Relaxed structures: P4/mmm TiAl(101) on F-43m BAs(110)

6 cells of TiAl(101) on 5 of BAs(110), with [010] along [1-11]; the film is strained by −1.2% and −1.7% in the plane and +0.7% along its normal. The learned potential PET-MAD placed the film on the substrate, for up to three pairs of terminations. DFT then relaxed up to 6 Å on each side of the interface, with the rest of the substrate held and the rest of the film rigid, and the same atoms of each slab alone.

The strained slab of P4/mmm TiAl(101) alone (30 Al and 30 Ti atoms), relaxed in r2SCAN+rVV10:
60
Lattice="-6.7606 4.7805 0 -3.3803 -9.5609 0 0 0 23.04" pbc="T T F"
Al -4.029 -4.949 6.803
Al -6.282 -3.355 6.803
Al -8.536 -1.762 6.803
Al -1.212 -0.965 6.803
Al -3.465 0.628 6.803
Al -5.719 2.222 6.803
Ti -4.299 -7.718 6.947
Ti -6.552 -6.125 6.947
Ti -8.806 -4.532 6.947
Ti -1.482 -3.735 6.948
Ti -3.736 -2.141 6.948
Ti -5.989 -0.548 6.947
Al -4.931 -6.22 9.196
Ti -2.397 -5.031 9.202
Al -7.184 -4.627 9.196
Ti -4.651 -3.438 9.202
Al -9.438 -3.033 9.196
Al -2.114 -2.237 9.196
Ti -6.905 -1.844 9.202
Al -4.368 -0.643 9.196
Ti -1.834 0.546 9.202
Al -6.621 0.95 9.196
Ti -4.088 2.139 9.202
Ti -6.341 3.733 9.202
Al -3.596 -9.109 11.518
Al -5.849 -7.515 11.518
Ti -3.314 -6.32 11.518
Al -8.103 -5.922 11.518
Ti -5.568 -4.727 11.518
Al -3.032 -3.532 11.518
Ti -7.821 -3.133 11.518
Al -5.286 -1.938 11.518
Ti -2.751 -0.743 11.518
Al -7.54 -0.345 11.518
Ti -5.004 0.85 11.518
Ti -7.258 2.444 11.518
Ti -4.228 -7.613 13.819
Ti -6.481 -6.02 13.819
Al -3.946 -4.825 13.845
Ti -8.735 -4.426 13.819
Ti -1.411 -3.629 13.819
Al -6.2 -3.232 13.845
Ti -3.665 -2.036 13.819
Al -8.454 -1.638 13.845
Al -1.129 -0.841 13.845
Ti -5.918 -0.442 13.819
Al -3.383 0.752 13.845
Al -5.637 2.346 13.845
Ti -2.32 -4.92 16.116
Ti -4.573 -3.327 16.116
Ti -6.827 -1.733 16.116
Ti -1.756 0.657 16.116
Ti -4.01 2.251 16.116
Ti -6.263 3.844 16.116
Al -4.849 -6.104 16.244
Al -7.103 -4.511 16.244
Al -9.356 -2.917 16.244
Al -2.032 -2.121 16.244
Al -4.286 -0.527 16.244
Al -6.539 1.066 16.244
